Relaxed structures: Cmcm FeAl6(001) on Fm-3m Cu(110)

3 cells of FeAl6(001) on 8 of Cu(110), with [100] along [1-1-4]; the film is strained by +3.9% and −1.7% in the plane and −0.2% along its normal. The learned potential PET-MAD placed the film on the substrate, for up to three pairs of terminations. DFT then relaxed up to 6 Å on each side of the interface, with the rest of the substrate held and the rest of the film rigid, and the same atoms of each slab alone.

The interface (54 Al, 80 Cu and 9 Fe atoms), relaxed in r2SCAN+rVV10:
143
Lattice="2.5239 7.1388 0 -10.0957 0 0 0 0 38.4" pbc="T T F"
Cu -8.83 1.783 7.129
Cu -6.306 1.783 7.129
Cu -3.782 1.783 7.129
Cu -1.258 1.783 7.129
Cu -6.306 5.352 7.129
Cu -3.782 5.352 7.129
Cu -1.258 5.352 7.129
Cu 1.266 5.352 7.129
Cu -7.568 3.568 8.264
Cu -5.044 3.568 8.264
Cu -2.52 3.568 8.264
Cu 0.004 3.568 8.264
Cu -7.568 7.137 8.264
Cu -5.044 7.137 8.264
Cu -2.52 7.137 8.264
Cu 0.004 7.137 8.264
Cu -8.829 1.785 9.562
Cu -6.305 1.785 9.562
Cu -3.781 1.785 9.562
Cu -1.257 1.785 9.562
Cu -6.305 5.354 9.562
Cu -3.781 5.354 9.562
Cu -1.257 5.354 9.562
Cu 1.267 5.354 9.562
Cu -10.094 0 10.797
Cu -7.57 0 10.797
Cu -5.047 0 10.797
Cu -2.523 0 10.797
Cu -7.57 3.569 10.797
Cu -5.046 3.569 10.797
Cu -2.523 3.569 10.797
Cu 0.001 3.569 10.797
Cu -8.834 1.785 12.035
Cu -6.31 1.785 12.035
Cu -3.786 1.785 12.035
Cu -1.262 1.785 12.035
Cu -6.31 5.354 12.035
Cu -3.786 5.354 12.035
Cu -1.262 5.354 12.035
Cu 1.262 5.354 12.035
Cu -5.049 0.008 13.308
Cu -2.539 0.024 13.31
Cu -2.515 3.549 13.341
Cu -7.578 3.59 13.296
Cu -5.045 3.571 13.303
Cu -0.006 3.566 13.31
Cu -7.569 7.135 13.299
Cu -5.033 7.13 13.31
Cu -8.837 1.787 14.519
Cu 1.232 5.378 14.545
Cu -6.326 1.819 14.555
Cu -3.804 1.824 14.585
Cu -1.252 1.776 14.611
Cu -6.281 5.346 14.557
Cu -3.755 5.321 14.578
Cu -1.273 5.339 14.558
Cu -5.082 0.04 15.785
Cu -2.566 0.062 15.815
Cu -7.606 3.645 15.786
Cu -0.028 3.565 15.845
Cu -7.528 7.075 15.792
Cu -5.032 7.131 15.831
Cu -5.041 3.601 15.859
Cu -2.514 3.462 16.022
Cu -8.772 1.804 16.932
Cu -6.338 1.916 17.039
Cu -3.819 5.376 17.048
Cu -1.357 5.426 16.989
Cu 1.143 5.463 17.033
Cu -3.875 1.743 17.146
Cu -6.37 5.324 17.125
Cu -1.104 1.524 17.165
Cu -5.344 0.052 18.302
Cu -7.816 3.794 18.334
Cu -0.213 3.773 18.366
Cu -4.811 3.771 18.495
Cu -5.258 6.979 18.468
Cu -0.28 7.04 18.472
Cu -2.362 2.466 18.862
Cu 2.244 6.598 18.904
Al -9.433 1.65 19.147
Al -2.341 4.887 19.168
Al -6.499 2.054 19.409
Al -6.438 4.832 20.207
Al 0.503 5.369 20.276
Al -4.712 0.215 20.645
Fe -2.397 0.869 20.707
Al -3.951 2.898 20.695
Fe -8.371 3.133 20.733
Fe -4.096 5.548 20.651
Al -0.76 2.981 20.797
Al -8.03 0.343 20.898
Al -0.449 0.065 21.575
Al -2.271 4.868 21.937
Al -6.503 2.45 21.996
Al -4.869 4.5 22.738
Al -8.077 4.586 22.705
Al -0.463 6.775 22.74
Al -9.061 2.108 22.806
Al -2.123 2.077 22.822
Al -3.806 6.893 22.831
Al -4.687 1.776 23.601
Al -0.532 4.176 23.633
Al -6.479 6.588 23.605
Fe -2.876 1.032 24.936
Al -7.285 1.333 24.934
Al -0.462 1.542 24.934
Fe -8.765 3.412 24.936
Al -3.078 3.713 24.934
Al -6.351 3.922 24.934
Fe -4.559 5.792 24.936
Al 1.128 6.092 24.934
Al -2.145 6.301 24.934
Al -4.726 1.777 26.241
Al -0.52 4.157 26.241
Al -6.409 6.537 26.241
Al -8.879 2.067 27.084
Al -2.212 2.18 27.084
Al -4.673 4.447 27.084
Al -8.101 4.559 27.084
Al -0.466 6.826 27.084
Al -3.894 6.939 27.084
Al -0.47 0.129 28.058
Al -6.359 2.509 28.058
Al -2.152 4.888 28.058
Al -4.779 0.389 29.099
Al -0.573 2.768 29.099
Al -6.462 5.148 29.099
Fe -2.363 0.892 29.209
Fe -8.252 3.271 29.209
Fe -4.045 5.651 29.209
Al -8.037 0.608 29.386
Al -3.83 2.988 29.386
Al 0.376 5.367 29.386
Al -0.442 0.095 30.759
Al -6.331 2.475 30.759
Al -2.125 4.854 30.759
Al -9.176 2.35 31.327
Al -4.97 4.73 31.327
Al -0.763 7.109 31.327
Al -1.974 2.252 31.392
Al -7.863 4.632 31.392
Al -3.656 7.012 31.392

The strained slab of Cmcm FeAl6(001) alone (54 Al and 9 Fe atoms), relaxed in r2SCAN+rVV10:
63
Lattice="2.5239 7.1388 0 -10.0957 0 0 0 0 25.6" pbc="T T F"
Al -0.589 0.148 6.756
Al -6.479 2.527 6.754
Al -2.272 4.905 6.755
Al -4.844 0.332 7.897
Al -8.108 0.542 7.938
Al -0.638 2.712 7.898
Al -3.902 2.922 7.938
Al -6.527 5.091 7.897
Al 0.305 5.302 7.938
Fe -2.409 0.854 8.153
Fe -8.299 3.234 8.152
Fe -4.092 5.614 8.153
Al -0.57 0.099 9.377
Al -6.458 2.478 9.375
Al -2.252 4.857 9.376
Al -9.016 2.11 10.175
Al -2.149 2.185 10.183
Al -4.81 4.49 10.175
Al -8.037 4.565 10.183
Al -3.83 6.944 10.183
Al -0.604 6.87 10.175
Al -4.71 1.826 11.043
Al -0.503 4.205 11.042
Al -6.391 6.585 11.043
Fe -2.859 1.063 12.354
Al -7.267 1.364 12.352
Al -0.445 1.573 12.352
Fe -8.748 3.442 12.354
Al -3.061 3.743 12.352
Al -6.334 3.952 12.352
Fe -4.541 5.822 12.354
Al 1.146 6.123 12.352
Al -2.127 6.332 12.352
Al -4.709 1.808 13.659
Al -0.502 4.187 13.659
Al -6.391 6.567 13.659
Al -8.862 2.097 14.502
Al -2.194 2.21 14.502
Al -4.655 4.477 14.502
Al -8.084 4.59 14.502
Al -0.449 6.857 14.502
Al -3.877 6.97 14.502
Al -0.452 0.16 15.476
Al -6.341 2.539 15.476
Al -2.135 4.919 15.476
Al -4.762 0.419 16.517
Al -0.555 2.799 16.517
Al -6.445 5.179 16.517
Fe -2.345 0.922 16.627
Fe -8.234 3.302 16.627
Fe -4.028 5.681 16.627
Al -8.019 0.639 16.804
Al -3.813 3.018 16.804
Al 0.394 5.398 16.804
Al -0.424 0.126 18.177
Al -6.314 2.505 18.177
Al -2.107 4.885 18.177
Al -3.269 0.001 18.745
Al -9.159 2.38 18.745
Al -4.952 4.76 18.745
Al -1.956 2.283 18.81
Al -7.846 4.662 18.81
Al -3.639 7.042 18.81

The interface (54 Al, 80 Cu and 9 Fe atoms), relaxed in r2SCAN+rVV10:
143
Lattice="2.5239 7.1388 0 -10.0957 0 0 0 0 38.4" pbc="T T F"
Cu -8.83 1.783 7.179
Cu -6.306 1.783 7.179
Cu -3.782 1.783 7.179
Cu -1.258 1.783 7.179
Cu -6.306 5.352 7.179
Cu -3.782 5.352 7.179
Cu -1.258 5.352 7.179
Cu 1.266 5.352 7.179
Cu -7.568 3.568 8.314
Cu -5.044 3.568 8.314
Cu -2.52 3.568 8.314
Cu 0.004 3.568 8.314
Cu -7.568 7.137 8.314
Cu -5.044 7.137 8.314
Cu -2.52 7.137 8.314
Cu 0.004 7.137 8.314
Cu -8.829 1.785 9.611
Cu -6.305 1.785 9.611
Cu -3.781 1.785 9.611
Cu -1.257 1.785 9.611
Cu -6.305 5.354 9.611
Cu -3.781 5.354 9.611
Cu -1.257 5.354 9.611
Cu 1.267 5.354 9.611
Cu -10.094 0 10.847
Cu -7.57 0 10.847
Cu -5.047 0 10.847
Cu -2.523 0 10.847
Cu -7.57 3.569 10.847
Cu -5.046 3.569 10.847
Cu -2.523 3.569 10.847
Cu 0.001 3.569 10.847
Cu -8.834 1.785 12.085
Cu -6.31 1.785 12.085
Cu -3.786 1.785 12.085
Cu -1.262 1.785 12.085
Cu -6.31 5.354 12.085
Cu -3.786 5.354 12.085
Cu -1.262 5.354 12.085
Cu 1.262 5.354 12.085
Cu -2.522 3.561 13.321
Cu 0.006 7.138 13.347
Cu -7.564 0 13.357
Cu -5.053 0.011 13.355
Cu -7.574 3.572 13.395
Cu -5.058 3.574 13.368
Cu 0.02 3.559 13.368
Cu -7.573 7.124 13.369
Cu -1.245 5.343 14.543
Cu -8.813 1.749 14.637
Cu -3.797 1.801 14.594
Cu -1.238 1.78 14.583
Cu -3.773 5.33 14.592
Cu -6.321 5.367 14.63
Cu -6.318 1.799 14.667
Cu 1.264 5.355 14.689
Cu -5.04 0.015 15.848
Cu -2.523 0.034 15.832
Cu -2.498 3.537 15.797
Cu -0.026 0.002 15.931
Cu 0.08 3.532 15.898
Cu -5.094 3.596 15.895
Cu -4.986 7.085 15.872
Cu -7.573 3.58 15.958
Cu -1.216 5.304 16.932
Cu -8.714 1.641 17.141
Cu -1.235 1.832 17.059
Cu -3.83 1.883 17.088
Cu -3.7 5.258 17.075
Cu -6.352 5.434 17.145
Cu -6.266 1.768 17.281
Cu 1.248 5.395 17.364
Cu -2.538 0.206 18.261
Cu -2.409 7.018 18.329
Cu -2.478 3.526 18.418
Cu -4.826 6.885 18.414
Cu 0.18 3.211 18.496
Cu -7.483 3.614 18.474
Cu -5.053 3.752 18.476
Cu -0.122 0.377 18.741
Al -0.837 5.227 19.214
Al -8.212 1.625 19.671
Al -3.954 1.886 19.666
Al -6.478 5.58 19.666
Al -3.758 4.883 20.239
Al -1.287 2.617 20.418
Al -5.97 0.328 20.519
Al 1.341 4.233 20.557
Al 0.379 7.082 20.586
Al -6.185 3.097 20.81
Al -9.829 0.449 21.333
Al -1.402 5.267 21.612
Al -5.799 5.475 22.369
Al -4.135 0.802 22.53
Al -7.494 1.125 22.518
Fe -1.693 1.305 22.606
Al -3.178 3.386 22.649
Fe -3.403 6.078 22.606
Al 0.115 3.095 22.701
Fe -7.629 3.73 22.735
Al 1.035 5.746 22.854
Al -5.652 2.899 23.648
Al 0.133 0.579 23.958
Al -1.662 5.384 24.121
Al -5.731 0.344 24.748
Al -4.218 4.991 24.728
Al -2.464 0.249 24.784
Al -8.234 2.587 24.799
Al -1.476 2.673 24.803
Al -7.252 5.004 24.781
Al -4.032 2.307 25.656
Al 0.174 4.686 25.656
Al -5.715 7.066 25.656
Fe -2.178 1.557 26.92
Al -6.574 1.861 26.94
Fe -8.067 3.936 26.92
Al -2.368 4.241 26.94
Fe -3.86 6.316 26.92
Al 1.839 6.621 26.94
Al 0.234 2.077 26.962
Al -5.655 4.456 26.962
Al -1.448 6.836 26.962
Al -4.024 2.312 28.32
Al 0.183 4.692 28.32
Al -5.707 7.071 28.32
Al -2.35 0.22 29.072
Al -5.656 0.291 29.072
Al -8.24 2.6 29.072
Al -1.45 2.67 29.072
Al -7.339 5.05 29.072
Al -4.033 4.979 29.072
Al -9.874 0.604 30.227
Al -5.668 2.983 30.227
Al -1.461 5.363 30.227
Fe -1.791 1.388 31.053
Fe -7.68 3.767 31.053
Fe -3.474 6.147 31.053
Al -4.116 0.683 31.325
Al -7.279 1.128 31.274
Al 0.091 3.062 31.325
Al -3.073 3.508 31.274
Al -5.798 5.442 31.325
Al 1.134 5.888 31.274

The strained slab of Cmcm FeAl6(001) alone (54 Al and 9 Fe atoms), relaxed in r2SCAN+rVV10:
63
Lattice="2.5239 7.1388 0 -10.0957 0 0 0 0 25.6" pbc="T T F"
Al -2.26 4.278 6.521
Al 0.253 4.655 7.11
Al -3.63 2.219 7.679
Al -5.742 0.438 8.146
Al -2.209 0.025 8.216
Al -1.067 2.559 8.238
Al -7.294 5.08 8.23
Al -4.248 5.115 8.168
Al -8.352 2.637 8.335
Al -9.722 0.468 9.007
Al -1.566 5.341 8.973
Al -5.74 3.019 9.054
Al -4.098 0.809 10.347
Al -3.179 3.452 10.332
Al -7.332 1.082 10.413
Fe -1.671 1.345 10.38
Al 1.079 5.808 10.437
Fe -3.381 6.147 10.382
Al 0.116 3.249 10.495
Fe -7.571 3.743 10.477
Al -5.768 5.575 10.457
Al -1.508 5.35 11.633
Al 0.169 0.616 11.685
Al -5.673 2.986 11.671
Al -2.399 0.225 12.537
Al -5.648 0.306 12.552
Al -8.239 2.596 12.58
Al -1.491 2.698 12.552
Al -4.038 4.978 12.558
Al -7.326 5.062 12.582
Al -4.009 2.308 13.425
Al 0.197 4.688 13.425
Al -5.692 7.068 13.425
Fe -2.155 1.559 14.69
Al -6.551 1.863 14.709
Al 0.257 2.079 14.731
Fe -8.044 3.938 14.69
Al -2.345 4.243 14.709
Al -5.632 4.458 14.731
Fe -3.837 6.318 14.69
Al 1.862 6.622 14.709
Al -1.425 6.838 14.731
Al -4.001 2.314 16.09
Al 0.206 4.694 16.09
Al -5.684 7.073 16.09
Al -2.328 0.222 16.841
Al -5.633 0.292 16.841
Al -8.217 2.601 16.841
Al -1.427 2.672 16.841
Al -4.01 4.981 16.841
Al -7.316 5.052 16.841
Al -9.851 0.605 17.996
Al -5.645 2.985 17.996
Al -1.438 5.364 17.996
Fe -1.768 1.389 18.822
Fe -7.657 3.769 18.822
Fe -3.451 6.149 18.822
Al -7.256 1.13 19.043
Al -3.05 3.51 19.043
Al 1.157 5.889 19.043
Al -4.093 0.685 19.095
Al 0.114 3.064 19.095
Al -5.775 5.444 19.095

The interface (54 Al, 80 Cu and 9 Fe atoms), relaxed in r2SCAN+rVV10:
143
Lattice="2.5239 7.1388 0 -10.0957 0 0 0 0 38.4" pbc="T T F"
Cu -8.83 1.783 6.938
Cu -6.306 1.783 6.938
Cu -3.782 1.783 6.938
Cu -1.258 1.783 6.938
Cu -6.306 5.352 6.938
Cu -3.782 5.352 6.938
Cu -1.258 5.352 6.938
Cu 1.266 5.352 6.938
Cu -7.568 3.568 8.073
Cu -5.044 3.568 8.073
Cu -2.52 3.568 8.073
Cu 0.004 3.568 8.073
Cu -7.568 7.137 8.073
Cu -5.044 7.137 8.073
Cu -2.52 7.137 8.073
Cu 0.004 7.137 8.073
Cu -8.829 1.785 9.37
Cu -6.305 1.785 9.37
Cu -3.781 1.785 9.37
Cu -1.257 1.785 9.37
Cu -6.305 5.354 9.37
Cu -3.781 5.354 9.37
Cu -1.257 5.354 9.37
Cu 1.267 5.354 9.37
Cu -10.094 0 10.605
Cu -7.57 0 10.605
Cu -5.047 0 10.605
Cu -2.523 0 10.605
Cu -7.57 3.569 10.605
Cu -5.046 3.569 10.605
Cu -2.523 3.569 10.605
Cu 0.001 3.569 10.605
Cu -8.834 1.785 11.844
Cu -6.31 1.785 11.844
Cu -3.786 1.785 11.844
Cu -1.262 1.785 11.844
Cu -6.31 5.354 11.844
Cu -3.786 5.354 11.844
Cu -1.262 5.354 11.844
Cu 1.262 5.354 11.844
Cu -7.573 0.009 13.095
Cu -0.002 0.006 13.123
Cu -7.575 3.571 13.136
Cu -5.057 3.565 13.098
Cu -2.522 3.567 13.094
Cu 0.006 3.569 13.129
Cu -2.527 7.136 13.113
Cu 0.002 7.131 13.123
Cu -3.788 5.344 14.338
Cu -8.834 1.79 14.416
Cu -6.321 1.785 14.39
Cu -3.794 1.778 14.367
Cu -1.258 1.785 14.365
Cu -6.325 5.364 14.367
Cu -1.252 5.352 14.393
Cu 1.262 5.362 14.416
Cu -2.506 3.542 15.577
Cu -5.082 3.565 15.572
Cu -5.043 7.131 15.566
Cu -2.536 7.135 15.611
Cu -2.538 0.028 15.651
Cu 0.001 0.033 15.655
Cu -7.586 3.561 15.685
Cu 0.014 3.564 15.675
Cu -3.75 5.243 16.817
Cu -3.845 1.847 16.897
Cu -1.225 1.787 16.868
Cu -1.213 5.308 16.91
Cu -6.392 5.372 16.863
Cu 1.224 5.405 16.934
Cu -8.841 1.835 17.02
Cu -6.336 1.783 16.985
Cu -5.005 6.999 17.939
Cu -5.163 3.657 18.04
Cu -2.576 6.999 18.039
Cu -2.361 3.443 18.065
Cu -2.646 0.171 18.195
Cu -7.639 3.641 18.227
Cu -0.064 0.192 18.293
Cu 0.089 3.187 19.19
Al 1.094 5.656 19.414
Al -4.52 1.617 19.458
Al -1.448 5.267 19.46
Al -6.194 5.635 19.545
Al -8.218 1.397 19.57
Al -3.778 4.031 19.904
Al -1.863 1.788 20.028
Al -3.719 6.653 20.227
Al -7.784 3.789 20.603
Al -1.135 6.98 21.595
Fe -8.114 0.051 21.745
Al -6.281 1.836 21.72
Al 0.419 2.131 21.679
Fe -3.895 2.438 21.731
Fe 0.28 4.833 21.659
Al 2.136 6.619 21.663
Al -2.091 4.294 21.872
Al -5.441 4.494 21.901
Al -1.986 1.635 22.823
Al -3.687 6.434 22.927
Al -8.035 4.093 23.127
Al 0.479 6.174 23.823
Al -4.553 1.259 23.857
Al -7.879 1.38 23.854
Al -3.667 3.719 23.904
Al -0.413 3.653 23.88
Al -6.275 6.077 23.887
Al -0.343 0.978 24.718
Al -6.232 3.357 24.718
Al -2.025 5.737 24.718
Fe -8.592 0.235 26.029
Al -2.905 0.536 26.027
Al -6.178 0.745 26.027
Fe -4.386 2.615 26.029
Al -8.795 2.916 26.027
Al -1.972 3.125 26.027
Fe -0.179 4.995 26.029
Al -4.588 5.295 26.027
Al -7.861 5.504 26.027
Al -0.337 0.977 27.337
Al -6.226 3.356 27.337
Al -2.02 5.736 27.337
Al -4.638 1.274 28.184
Al -7.89 1.362 28.179
Al -3.684 3.741 28.179
Al -0.432 3.653 28.184
Al -6.321 6.033 28.184
Al 0.523 6.121 28.179
Al -2.096 1.658 28.983
Al -7.985 4.037 28.983
Al -3.779 6.417 28.983
Fe -8.146 0.026 30.214
Fe -3.939 2.405 30.214
Fe 0.267 4.785 30.214
Al 0.456 2.104 30.391
Al -5.433 4.483 30.391
Al -1.226 6.863 30.391
Al -6.394 1.889 30.458
Al -2.188 4.268 30.458
Al 2.019 6.648 30.458
Al -2.127 1.697 31.591
Al -8.016 4.076 31.591
Al -3.809 6.456 31.591

The strained slab of Cmcm FeAl6(001) alone (54 Al and 9 Fe atoms), relaxed in r2SCAN+rVV10:
63
Lattice="2.5239 7.1388 0 -10.0957 0 0 0 0 25.6" pbc="T T F"
Al -7.703 1.459 6.752
Al -4.791 1.549 6.836
Al -3.497 3.839 6.752
Al -0.584 3.928 6.836
Al 0.71 6.218 6.752
Al -6.473 6.307 6.836
Al -1.973 1.687 7.428
Al -7.862 4.066 7.428
Al -3.655 6.446 7.428
Al 0.54 2.213 8.762
Al -5.349 4.593 8.762
Al -1.142 6.973 8.762
Fe -8.109 0.12 8.992
Al -6.317 1.969 9.021
Fe -3.902 2.5 8.992
Al -2.111 4.348 9.021
Fe 0.304 4.879 8.992
Al 2.096 6.728 9.021
Al -2 1.727 10.129
Al -7.889 4.107 10.13
Al -3.682 6.486 10.129
Al -4.525 1.284 11.088
Al -7.938 1.412 11.088
Al -0.319 3.664 11.088
Al -3.731 3.792 11.088
Al -6.208 6.044 11.088
Al 0.475 6.171 11.088
Al -0.358 0.991 11.937
Al -6.247 3.371 11.937
Al -2.041 5.75 11.937
Fe -8.608 0.249 13.248
Al -2.921 0.549 13.245
Al -6.194 0.758 13.246
Fe -4.401 2.628 13.248
Al -8.81 2.929 13.245
Al -1.987 3.138 13.246
Fe -0.195 5.008 13.248
Al -4.603 5.309 13.245
Al -7.876 5.518 13.246
Al -0.352 0.99 14.556
Al -6.242 3.37 14.556
Al -2.035 5.749 14.556
Al -4.654 1.287 15.403
Al -7.906 1.375 15.398
Al -0.447 3.667 15.403
Al -3.699 3.755 15.398
Al -6.336 6.046 15.403
Al 0.507 6.134 15.398
Al -2.111 1.671 16.202
Al -8 4.051 16.202
Al -3.794 6.43 16.202
Fe -8.161 0.039 17.432
Fe -3.955 2.419 17.432
Fe 0.252 4.798 17.432
Al 0.441 2.117 17.61
Al -5.448 4.496 17.61
Al -1.242 6.876 17.61
Al -6.41 1.902 17.676
Al -2.203 4.282 17.676
Al 2.004 6.661 17.676
Al -2.142 1.71 18.81
Al -8.031 4.089 18.81
Al -3.825 6.469 18.81
